Relaxed structures from a DFT study of P on Rh's site at the 1/2⟨110⟩ 60° dislocation in Rh (Fm-3m)

They can include metastable forms and reference structures, such as a clean host or a free molecule. Learned potentials proposed many of the starting structures, and made any amorphous part.

The defect in the dipole's cell (PRh629), relaxed in PBEsol with the first 420 atoms held:
630
Lattice="40.6923 0 -0.6684 1.2043 26.2167 0.6924 0 0 8.0214" pbc="T T T"
Rh 39.639 9.877 -0.299
Rh 25.884 3.016 -0.175
Rh 21.156 3.115 -0.21
Rh 22.783 5.244 -0.15
Rh 38.204 7.618 -0.202
Rh 35.098 9.699 -0.171
Rh 36.579 11.949 -0.233
Rh 33.828 0.95 -0.06
Rh 30.61 3.037 -0.112
Rh 35.337 3.162 -0.056
Rh 27.461 5.187 -0.125
Rh 32.133 5.243 -0.098
Rh 36.815 5.379 -0.078
Rh 24.398 7.395 -0.107
Rh 29.011 7.377 -0.102
Rh 19.806 7.525 -0.113
Rh 33.62 7.463 -0.122
Rh 38.6 1.124 0.007
Rh 40.088 3.338 0.003
Rh 2.021 7.829 0.24
Rh 0.868 5.543 0.703
Rh 36.815 22.917 0.705
Rh 38.303 25.131 0.701
Rh 2.701 1.299 0.774
Rh 40.088 20.876 0.786
Rh 41.566 23.092 0.764
Rh 7.524 1.367 0.937
Rh 4.237 3.482 0.891
Rh 40.325 14.306 0.942
Rh 38.699 18.637 0.91
Rh 17.13 1.117 1.041
Rh 12.33 1.321 1.006
Rh 9.119 3.534 1.036
Rh 40.47 7.722 1.049
Rh 38.845 12.043 1.031
Rh 37.264 16.377 1.008
Rh 23.523 3.05 1.142
Rh 18.78 3.206 1.115
Rh 13.991 3.427 1.091
Rh 5.761 5.64 1.101
Rh 37.373 9.78 1.11
Rh 35.793 14.118 1.095
Rh 31.446 0.884 1.229
Rh 28.246 3.013 1.191
Rh 25.124 5.201 1.198
Rh 29.797 5.202 1.227
Rh 20.435 5.313 1.179
Rh 34.471 5.305 1.249
Rh 15.682 5.508 1.171
Rh 10.679 5.668 1.161
Rh 22.096 7.448 1.227
Rh 26.704 7.371 1.234
Rh 31.317 7.41 1.23
Rh 35.918 7.533 1.186
Rh 17.535 7.624 1.223
Rh 13.092 7.872 1.235
Rh 32.817 9.634 1.207
Rh 34.31 11.87 1.167
Rh 36.211 1.033 1.312
Rh 32.972 3.09 1.255
Rh 37.709 3.246 1.306
Rh 39.172 5.462 1.281
Rh 8.712 7.89 1.279
Rh 14.644 9.988 1.295
Rh 10.167 10.113 1.344
Rh 16.198 12.118 1.341
Rh 4.257 7.856 1.431
Rh 5.706 10.07 1.444
Rh 7.198 12.293 1.428
Rh 11.697 12.292 1.371
Rh 13.247 14.443 1.402
Rh 8.709 14.504 1.432
Rh 2.382 25.305 1.436
Rh 2.685 12.212 1.54
Rh 4.172 14.444 1.496
Rh 1.112 16.556 1.548
Rh 5.676 16.668 1.478
Rh 10.244 16.691 1.451
Rh 2.59 18.792 1.498
Rh 7.199 18.879 1.478
Rh 11.812 18.861 1.483
Rh 4.077 21.012 1.474
Rh 13.427 21.012 1.526
Rh 8.749 21.069 1.501
Rh 5.6 23.218 1.488
Rh 7.151 25.407 1.544
Rh 1.209 9.975 1.613
Rh 15.054 23.141 1.586
Rh 10.326 23.24 1.551
Rh 11.919 25.398 1.622
Rh 16.687 25.248 1.658
Rh 35.906 25.035 1.999
Rh 0.304 1.219 2.051
Rh 1.797 3.434 2.077
Rh 37.731 20.793 2.1
Rh 39.194 23.009 2.075
Rh 40.692 25.222 2.07
Rh 5.11 1.342 2.204
Rh 40.986 18.722 2.196
Rh 9.931 1.367 2.315
Rh 6.673 3.512 2.323
Rh 3.327 5.594 2.303
Rh 41.111 12.137 2.288
Rh 39.531 16.474 2.272
Rh 36.434 18.532 2.334
Rh 14.732 1.227 2.363
Rh 16.392 3.313 2.441
Rh 11.568 3.517 2.406
Rh 39.639 9.877 2.374
Rh 36.579 11.949 2.441
Rh 38.059 14.212 2.351
Rh 25.884 3.016 2.499
Rh 21.156 3.115 2.464
Rh 22.783 5.244 2.524
Rh 27.461 5.187 2.549
Rh 18.073 5.403 2.511
Rh 13.223 5.612 2.504
Rh 8.193 5.663 2.482
Rh 38.204 7.618 2.472
Rh 35.098 9.699 2.502
Rh 33.828 0.95 2.613
Rh 30.61 3.037 2.562
Rh 35.337 3.162 2.617
Rh 32.133 5.243 2.576
Rh 36.815 5.379 2.596
Rh 24.398 7.395 2.567
Rh 29.011 7.377 2.572
Rh 19.806 7.525 2.561
Rh 33.62 7.463 2.552
Rh 15.296 7.746 2.563
Rh 10.905 7.923 2.589
Rh 16.886 9.868 2.619
Rh 38.6 1.124 2.681
Rh 40.088 3.338 2.677
Rh 6.492 7.859 2.666
Rh 7.936 10.096 2.723
Rh 12.404 10.082 2.652
Rh 13.949 12.223 2.691
Rh 9.446 12.31 2.731
Rh 4.946 12.263 2.812
Rh 6.442 14.485 2.795
Rh 10.978 14.492 2.751
Rh 3.393 16.621 2.843
Rh 7.96 16.694 2.798
Rh 12.528 16.655 2.783
Rh 4.893 18.845 2.82
Rh 14.114 18.809 2.823
Rh 9.506 18.885 2.816
Rh 1.739 20.95 2.801
Rh 6.413 21.054 2.822
Rh 3.238 23.165 2.794
Rh 4.764 25.371 2.82
Rh 2.021 7.829 2.913
Rh 3.464 10.04 2.855
Rh 1.901 14.385 2.884
Rh 11.086 21.055 2.852
Rh 7.963 23.243 2.859
Rh 12.687 23.206 2.908
Rh 9.538 25.418 2.928
Rh 14.3 25.339 2.979
Rh 2.701 1.299 3.447
Rh 0.868 5.543 3.376
Rh 36.815 22.917 3.379
Rh 41.566 23.092 3.438
Rh 38.303 25.131 3.375
Rh 40.088 20.876 3.459
Rh 7.524 1.367 3.611
Rh 4.237 3.482 3.565
Rh 40.325 14.306 3.616
Rh 38.699 18.637 3.584
Rh 17.13 1.117 3.714
Rh 12.33 1.321 3.679
Rh 9.119 3.534 3.71
Rh 40.47 7.722 3.722
Rh 38.845 12.043 3.705
Rh 37.264 16.377 3.682
Rh 23.523 3.05 3.816
Rh 18.78 3.206 3.788
Rh 13.991 3.427 3.765
Rh 15.682 5.508 3.845
Rh 5.761 5.64 3.775
Rh 10.679 5.668 3.835
Rh 37.373 9.78 3.784
Rh 34.31 11.87 3.84
Rh 35.793 14.118 3.769
Rh 31.446 0.884 3.903
Rh 28.247 3.013 3.864
Rh 32.972 3.09 3.929
Rh 25.124 5.201 3.871
Rh 29.797 5.202 3.901
Rh 20.435 5.313 3.852
Rh 34.471 5.305 3.923
Rh 22.096 7.448 3.901
Rh 26.704 7.371 3.908
Rh 31.317 7.41 3.904
Rh 35.918 7.533 3.86
Rh 17.535 7.624 3.897
Rh 13.092 7.872 3.909
Rh 32.817 9.634 3.881
Rh 36.211 1.033 3.985
Rh 37.709 3.246 3.98
Rh 39.172 5.462 3.955
Rh 8.712 7.89 3.953
Rh 14.644 9.988 3.969
Rh 10.167 10.113 4.018
Rh 16.198 12.118 4.015
Rh 11.697 12.292 4.044
Rh 4.257 7.856 4.105
Rh 5.706 10.07 4.117
Rh 7.198 12.293 4.102
Rh 13.247 14.443 4.076
Rh 8.709 14.504 4.106
Rh 10.244 16.691 4.125
Rh 4.077 21.012 4.148
Rh 2.382 25.305 4.11
Rh 2.685 12.212 4.213
Rh 4.172 14.444 4.17
Rh 1.112 16.556 4.222
Rh 5.676 16.668 4.152
Rh 2.59 18.792 4.172
Rh 7.199 18.879 4.152
Rh 11.812 18.861 4.156
Rh 13.427 21.012 4.2
Rh 8.749 21.069 4.175
Rh 5.6 23.218 4.161
Rh 10.326 23.24 4.225
Rh 7.151 25.407 4.217
Rh 1.209 9.975 4.286
Rh 15.054 23.141 4.26
Rh 16.687 25.248 4.332
Rh 11.919 25.398 4.295
Rh 0.304 1.219 4.725
Rh 39.194 23.009 4.749
Rh 35.906 25.035 4.672
Rh 40.692 25.222 4.744
Rh 1.797 3.434 4.751
Rh 37.731 20.793 4.774
Rh 5.11 1.342 4.877
Rh 39.531 16.474 4.946
Rh 40.986 18.722 4.87
Rh 14.732 1.227 5.036
Rh 9.931 1.367 4.989
Rh 6.672 3.512 4.996
Rh 3.327 5.594 4.977
Rh 39.639 9.877 5.048
Rh 41.111 12.137 4.962
Rh 38.059 14.212 5.025
Rh 36.434 18.532 5.008
Rh 21.156 3.115 5.138
Rh 16.392 3.313 5.115
Rh 11.568 3.517 5.079
Rh 38.204 7.618 5.146
Rh 36.579 11.949 5.114
Rh 25.884 3.016 5.173
Rh 30.61 3.037 5.236
Rh 22.783 5.244 5.198
Rh 27.461 5.187 5.223
Rh 32.133 5.243 5.25
Rh 18.073 5.403 5.184
Rh 13.223 5.612 5.177
Rh 8.193 5.663 5.156
Rh 24.398 7.395 5.241
Rh 29.011 7.377 5.246
Rh 19.806 7.525 5.234
Rh 33.62 7.463 5.226
Rh 15.296 7.746 5.237
Rh 35.098 9.699 5.176
Rh 33.828 0.95 5.287
Rh 35.337 3.162 5.291
Rh 40.088 3.338 5.35
Rh 36.815 5.379 5.27
Rh 6.492 7.859 5.34
Rh 10.905 7.923 5.263
Rh 16.886 9.868 5.293
Rh 12.404 10.082 5.325
Rh 38.6 1.124 5.354
Rh 7.936 10.096 5.397
Rh 13.949 12.223 5.365
Rh 9.446 12.31 5.404
Rh 10.978 14.492 5.425
Rh 3.464 10.04 5.529
Rh 4.946 12.263 5.486
Rh 6.442 14.485 5.469
Rh 3.393 16.621 5.517
Rh 7.96 16.694 5.472
Rh 12.528 16.655 5.456
Rh 4.893 18.845 5.494
Rh 14.114 18.809 5.497
Rh 9.506 18.885 5.49
Rh 1.739 20.95 5.475
Rh 6.413 21.054 5.496
Rh 11.086 21.055 5.526
Rh 3.238 23.165 5.468
Rh 7.963 23.243 5.533
Rh 4.764 25.371 5.494
Rh 2.021 7.829 5.587
Rh 1.901 14.385 5.557
Rh 12.687 23.206 5.582
Rh 9.538 25.418 5.602
Rh 14.3 25.339 5.653
Rh 0.868 5.543 6.05
Rh 38.303 25.131 6.049
Rh 2.701 1.299 6.121
Rh 40.088 20.876 6.133
Rh 36.815 22.917 6.052
Rh 41.566 23.092 6.112
Rh 4.237 3.482 6.239
Rh 7.524 1.367 6.284
Rh 40.325 14.306 6.29
Rh 38.699 18.637 6.258
Rh 17.13 1.117 6.388
Rh 12.33 1.321 6.353
Rh 13.991 3.427 6.438
Rh 9.119 3.534 6.383
Rh 5.761 5.64 6.449
Rh 40.47 7.722 6.396
Rh 38.845 12.043 6.378
Rh 35.793 14.118 6.442
Rh 37.264 16.377 6.356
Rh 23.523 3.05 6.489
Rh 28.247 3.013 6.538
Rh 18.78 3.206 6.462
Rh 25.124 5.201 6.545
Rh 20.435 5.313 6.526
Rh 15.682 5.508 6.518
Rh 10.679 5.668 6.509
Rh 35.918 7.533 6.533
Rh 37.373 9.78 6.457
Rh 34.31 11.87 6.514
Rh 31.446 0.884 6.576
Rh 32.972 3.09 6.603
Rh 29.797 5.202 6.575
Rh 34.471 5.305 6.596
Rh 39.172 5.462 6.629
Rh 22.096 7.448 6.574
Rh 26.704 7.371 6.581
Rh 31.317 7.41 6.577
Rh 17.535 7.624 6.571
Rh 8.712 7.89 6.627
Rh 13.092 7.872 6.583
Rh 32.817 9.634 6.554
Rh 14.644 9.988 6.643
Rh 36.211 1.033 6.659
Rh 37.709 3.246 6.654
Rh 10.167 10.113 6.691
Rh 16.198 12.118 6.689
Rh 11.697 12.292 6.718
Rh 4.257 7.856 6.778
Rh 5.706 10.071 6.791
Rh 7.198 12.293 6.775
Rh 4.172 14.444 6.843
Rh 13.247 14.443 6.75
Rh 8.709 14.504 6.78
Rh 5.676 16.668 6.826
Rh 10.244 16.691 6.799
Rh 2.59 18.792 6.846
Rh 7.199 18.879 6.826
Rh 11.812 18.861 6.83
Rh 4.077 21.012 6.821
Rh 8.749 21.069 6.848
Rh 5.6 23.218 6.835
Rh 2.382 25.305 6.784
Rh 2.685 12.212 6.887
Rh 1.112 16.556 6.895
Rh 13.427 21.012 6.874
Rh 15.054 23.141 6.934
Rh 10.326 23.24 6.898
Rh 7.151 25.407 6.891
Rh 1.209 9.975 6.96
Rh 16.687 25.248 7.006
Rh 11.919 25.398 6.969
Rh 35.906 25.035 7.346
Rh 0.304 1.219 7.398
Rh 1.797 3.434 7.424
Rh 37.731 20.793 7.447
Rh 39.194 23.009 7.422
Rh 40.692 25.222 7.417
Rh 40.986 18.722 7.544
Rh 5.11 1.342 7.551
Rh 41.111 12.137 7.635
Rh 39.531 16.474 7.62
Rh 14.732 1.227 7.71
Rh 9.931 1.367 7.662
Rh 6.672 3.512 7.67
Rh 3.327 5.594 7.651
Rh 38.059 14.212 7.698
Rh 36.434 18.532 7.681
Rh 16.392 3.313 7.788
Rh 11.568 3.517 7.753
Rh 8.193 5.663 7.829
Rh 18.073 5.403 7.858
Rh 13.223 5.612 7.851
Rh 15.296 7.746 7.911
Rh 10.905 7.924 7.936
Rh 6.492 7.859 8.014
Rh 16.886 9.868 7.967
Rh 12.404 10.082 7.999
Rh 13.949 12.223 8.038
Rh 7.936 10.096 8.07
Rh 9.446 12.31 8.078
Rh 6.442 14.485 8.143
Rh 10.978 14.492 8.1
Rh 7.96 16.694 8.146
Rh 12.528 16.655 8.131
Rh 1.739 20.95 8.149
Rh 3.238 23.165 8.142
Rh 3.464 10.04 8.202
Rh 4.946 12.263 8.16
Rh 1.901 14.385 8.232
Rh 3.393 16.621 8.191
Rh 4.893 18.845 8.168
Rh 14.114 18.809 8.171
Rh 9.506 18.885 8.164
Rh 6.413 21.054 8.171
Rh 11.086 21.055 8.2
Rh 7.963 23.243 8.207
Rh 4.764 25.371 8.168
Rh 12.687 23.206 8.256
Rh 14.3 25.339 8.327
Rh 9.538 25.418 8.276
Rh 19.523 1.011 -0.28
Rh 29.056 0.845 -0.164
Rh 24.289 0.854 -0.24
Rh 33.527 14.043 -0.166
Rh 25.967 9.56 -0.078
Rh 30.535 9.586 -0.104
Rh 21.404 9.667 -0.068
Rh 27.504 11.739 -0.063
Rh 32.039 11.811 -0.122
Rh 29.013 13.959 -0.06
Rh 22.963 11.807 -0.028
Rh 24.519 13.958 -0.001
Rh 27.428 18.391 0.082
Rh 25.51 20.533 0.235
Rh 30.451 20.615 0.288
Rh 27.078 22.707 0.346
Rh 22.213 22.835 0.291
Rh 23.878 24.927 0.38
Rh 28.682 24.883 0.448
Rh 31.974 22.773 0.5
Rh 33.508 24.956 0.606
Rh 35.34 20.71 0.68
Rh 26.669 0.834 1.127
Rh 21.912 0.912 1.078
Rh 34.177 18.428 1.14
Rh 31.266 13.992 1.232
Rh 32.742 16.215 1.19
Rh 23.682 9.597 1.265
Rh 28.252 9.559 1.25
Rh 19.138 9.759 1.274
Rh 25.233 11.752 1.292
Rh 29.77 11.77 1.251
Rh 20.7 11.897 1.319
Rh 26.768 13.934 1.302
Rh 28.268 16.16 1.308
Rh 22.265 14.032 1.354
Rh 17.77 14.26 1.383
Rh 23.815 16.154 1.4
Rh 19.341 16.396 1.428
Rh 14.813 16.592 1.442
Rh 29.708 18.393 1.371
Rh 25.321 18.286 1.53
Rh 20.957 18.52 1.477
Rh 16.426 18.732 1.49
Rh 18.13 20.853 1.543
Rh 22.936 20.647 1.564
Rh 28.011 20.59 1.593
Rh 19.809 22.948 1.612
Rh 24.629 22.725 1.661
Rh 29.533 22.74 1.742
Rh 26.276 24.879 1.746
Rh 21.472 25.035 1.692
Rh 32.877 20.659 1.768
Rh 31.097 24.91 1.856
Rh 34.409 22.82 1.978
Rh 24.29 0.854 2.435
Rh 19.521 1.012 2.394
Rh 34.999 16.281 2.436
Rh 29.056 0.845 2.51
Rh 33.526 14.043 2.508
Rh 25.967 9.559 2.595
Rh 30.535 9.587 2.569
Rh 21.404 9.666 2.606
Rh 22.963 11.807 2.644
Rh 27.5 11.754 2.611
Rh 32.039 11.811 2.552
Rh 29.014 13.964 2.613
Rh 30.499 16.184 2.599
Rh 31.931 18.396 2.622
Rh 18.447 12.005 2.666
Rh 24.518 13.944 2.672
Rh 20.019 14.145 2.708
Rh 15.514 14.363 2.73
Rh 26.065 16.091 2.691
Rh 21.577 16.278 2.756
Rh 17.085 16.504 2.775
Rh 27.519 18.344 2.768
Rh 23.135 18.388 2.82
Rh 18.716 18.637 2.831
Rh 25.506 20.568 2.916
Rh 20.514 20.753 2.883
Rh 15.771 20.942 2.872
Rh 17.426 23.051 2.937
Rh 30.434 20.609 2.964
Rh 27.077 22.705 3.028
Rh 22.21 22.838 2.963
Rh 19.077 25.142 3.01
Rh 23.88 24.924 3.055
Rh 28.68 24.881 3.123
Rh 31.968 22.768 3.174
Rh 33.505 24.954 3.28
Rh 35.343 20.711 3.354
Rh 21.912 0.915 3.75
Rh 26.668 0.833 3.8
Rh 34.179 18.428 3.809
Rh 23.682 9.596 3.939
Rh 28.251 9.562 3.921
Rh 19.138 9.758 3.949
Rh 29.77 11.771 3.924
Rh 31.265 13.991 3.907
Rh 32.742 16.215 3.863
Rh 25.233 11.748 3.968
Rh 20.699 11.896 3.991
Rh 26.77 13.92 3.985
Rh 22.264 14.03 4.031
Rh 28.277 16.153 3.996
Rh 25.339 18.244 4.049
Rh 17.77 14.26 4.057
Rh 23.815 16.15 4.061
Rh 19.342 16.398 4.107
Rh 14.812 16.592 4.116
Rh 29.697 18.396 4.081
Rh 20.971 18.528 4.182
Rh 16.423 18.732 4.161
Rh 22.913 20.644 4.217
Rh 18.133 20.854 4.215
Rh 27.998 20.574 4.257
Rh 24.629 22.713 4.337
Rh 19.812 22.95 4.286
Rh 32.886 20.661 4.442
Rh 29.52 22.732 4.415
Rh 26.274 24.874 4.42
Rh 21.473 25.036 4.364
Rh 31.092 24.906 4.529
Rh 34.413 22.821 4.652
Rh 24.289 0.853 5.108
Rh 19.523 1.011 5.068
Rh 34.999 16.282 5.109
Rh 29.052 0.842 5.183
Rh 30.535 9.587 5.243
Rh 32.039 11.811 5.225
Rh 33.526 14.043 5.181
Rh 25.966 9.559 5.271
Rh 21.403 9.666 5.281
Rh 27.503 11.74 5.289
Rh 22.963 11.805 5.316
Rh 18.449 12.009 5.34
Rh 24.516 13.945 5.347
Rh 29.014 13.957 5.291
Rh 30.501 16.182 5.275
Rh 31.942 18.395 5.295
Rh 20.02 14.149 5.38
Rh 15.514 14.363 5.404
Rh 26.047 16.112 5.362
Rh 21.595 16.29 5.431
Rh 17.085 16.504 5.45
Rh 23.304 18.418 5.536
Rh 27.376 18.385 5.52
Rh 18.703 18.638 5.505
Rh 15.774 20.941 5.546
Rh 25.429 20.452 5.598
Rh 30.447 20.611 5.636
Rh 20.505 20.754 5.559
Rh 22.214 22.841 5.635
Rh 17.427 23.051 5.61
Rh 27.047 22.685 5.7
Rh 23.879 24.926 5.729
Rh 19.078 25.143 5.684
Rh 31.974 22.771 5.846
Rh 28.673 24.875 5.796
Rh 35.343 20.711 6.028
Rh 33.508 24.955 5.953
Rh 21.911 0.915 6.423
Rh 26.667 0.833 6.474
Rh 32.744 16.213 6.538
Rh 34.184 18.427 6.484
Rh 23.682 9.597 6.613
Rh 28.253 9.555 6.597
Rh 19.139 9.761 6.622
Rh 25.232 11.757 6.643
Rh 29.771 11.767 6.598
Rh 31.266 13.991 6.581
Rh 20.705 11.906 6.666
Rh 26.766 13.932 6.661
Rh 22.265 14.031 6.703
Rh 17.771 14.261 6.731
Rh 23.822 16.14 6.733
Rh 28.266 16.151 6.661
Rh 29.686 18.394 6.73
Rh 19.35 16.401 6.777
Rh 14.812 16.591 6.79
Rh 20.986 18.527 6.833
Rh 16.417 18.732 6.837
P 25.321 18.458 6.912
Rh 28.045 20.61 6.936
Rh 22.888 20.659 6.908
Rh 18.13 20.855 6.89
Rh 24.633 22.715 7.009
Rh 19.811 22.95 6.959
Rh 21.474 25.034 7.039
Rh 32.889 20.662 7.116
Rh 29.544 22.746 7.091
Rh 26.272 24.876 7.093
Rh 31.1 24.912 7.203
Rh 34.414 22.822 7.326
Rh 35 16.282 7.784
Rh 30.497 16.185 7.947
Rh 18.449 12.008 8.013
Rh 26.027 16.173 8.013
Rh 31.942 18.395 7.958
Rh 20.02 14.149 8.055
Rh 15.514 14.363 8.077
Rh 21.59 16.282 8.1
Rh 17.085 16.503 8.121
Rh 23.246 18.396 8.135
Rh 18.705 18.638 8.17
Rh 20.506 20.753 8.233
Rh 15.772 20.941 8.22
Rh 17.427 23.051 8.285
Rh 19.077 25.143 8.359
